Relaxed point defects in KLaSiC4N8 (P21212)

Each is one defect in a periodic cell, named by the atoms that it adds and removes. Nearby atoms may have rearranged, and its site needn't be the most stable one. Unless it was free, the lattice is the bulk crystal's, which may come from another functional.

One interstitial N atom (C16K4La4N33Si4, charge -3), loosely relaxed in r2SCAN:
61
Lattice="7.5812 0 6.9009 -7.5812 0 6.9009 0 -9.5112 6.9009" pbc="T T T"
K -0.056 -0.076 0.662
N 2.993 -1.073 4.168
C 2.533 -2.207 4.48
N 2.108 -3.284 4.762
La 0.039 -4.709 5.149
Si -3.91 -0.035 5.194
Si 3.809 -0.031 5.232
N -1.825 -3.098 5.832
C -2.373 -2.058 6.014
N -2.936 -0.952 6.256
N 4.791 -0.878 6.362
N -0.928 -5.6 7.598
N 1.022 -3.85 7.588
C 1.529 -2.711 7.801
C -1.56 -6.656 7.855
C -6.269 -2.842 7.886
N 2.028 -1.64 7.945
N -2.143 -7.677 8.052
N -5.59 -1.876 8.095
Si 0.015 -4.701 8.703
N 1.695 -7.997 9.241
N -1.709 -1.448 9.162
N 5.665 -1.47 9.308
C -1.274 -2.525 9.434
C 1.291 -6.901 9.475
C 6.253 -2.477 9.634
N 0.865 -5.743 9.771
N -0.802 -3.655 9.756
N 6.869 -3.515 9.948
K 3.938 -4.796 10.872
N 2.877 -1.022 10.944
N 4.657 -8.545 11.038
N -3.098 -8.461 11.066
C -2.557 -7.337 11.295
C 2.275 -2.095 11.253
C 5.371 -7.564 11.402
N -2.048 -6.274 11.439
N 1.732 -3.118 11.516
N 6.028 -6.635 11.736
La 0.005 -4.95 12.28
N 2.192 -6.299 12.552
N -5.959 -6.552 12.788
N -1.759 -3.053 12.754
C -5.489 -7.632 12.943
C 2.509 -7.402 12.856
C -2.264 -2.004 12.981
N -5.016 -8.784 13.162
N 2.842 -8.584 13.19
K -3.793 -4.918 13.435
N -0.607 -6.223 14.19
K -0.087 -8.976 14.376
N 0.594 -3.843 14.498
N -2.541 -7.613 14.794
C -1.837 -6.491 14.842
La -3.725 -9.392 15.527
Si -0.445 -4.893 15.514
La 3.746 -9.437 15.617
N -2.134 -5.379 15.622
N 1.897 -7.779 16.135
C 1.282 -6.777 16.382
N 0.648 -5.732 16.67

One interstitial N atom (C16K4La4N33Si4, charge -2, atomic moments summing to 0.7 μB), loosely relaxed in r2SCAN:
61
Lattice="7.5812 0 6.9009 -7.5812 0 6.9009 0 -9.5112 6.9009" pbc="T T T"
K -0.04 -0.07 0.67
N 2.982 -1.062 4.17
C 2.502 -2.19 4.476
N 2.06 -3.262 4.749
La 0.014 -4.714 5.194
Si -3.872 -0.01 5.215
Si 3.791 -0.018 5.241
N -1.826 -3.09 5.806
C -2.355 -2.045 6.011
N -2.899 -0.934 6.275
N 4.762 -0.865 6.379
N -0.925 -5.606 7.594
N 1.025 -3.849 7.588
C -1.56 -6.664 7.848
C 1.54 -2.716 7.814
C -6.228 -2.867 7.879
N -2.142 -7.684 8.043
N 2.044 -1.65 7.972
N -5.562 -1.895 8.087
Si 0.03 -4.719 8.696
N -1.735 -1.497 9.182
N 1.731 -7.999 9.261
N 5.665 -1.493 9.304
C 1.319 -6.906 9.487
C -1.281 -2.565 9.456
C 6.242 -2.506 9.608
N 0.889 -5.744 9.772
N -0.785 -3.687 9.773
N 6.85 -3.557 9.919
K 3.882 -4.777 10.81
N 4.646 -8.548 11.041
N 2.902 -0.991 10.968
N -3.069 -8.443 11.07
C -2.514 -7.329 11.3
C 2.289 -2.058 11.261
C 5.306 -7.519 11.366
N -1.994 -6.271 11.455
N 1.736 -3.08 11.504
N 5.911 -6.539 11.654
La -0.001 -4.835 12.177
N 2.08 -6.323 12.55
N -5.98 -6.568 12.807
N -1.732 -3.009 12.76
C 2.444 -7.411 12.858
C -5.472 -7.629 12.973
C -2.264 -1.973 12.992
N -4.954 -8.759 13.204
N 2.821 -8.576 13.2
K -3.808 -4.878 13.293
N -0.629 -6.175 14.217
K -0.084 -9.106 14.379
N 0.642 -3.877 14.494
N -2.464 -7.677 14.881
C -1.82 -6.559 14.852
N -2.113 -5.342 15.465
La -3.76 -9.454 15.572
La 3.748 -9.42 15.635
Si -0.368 -4.865 15.568
N 1.854 -7.817 16.14
C 1.257 -6.813 16.406
N 0.633 -5.763 16.709
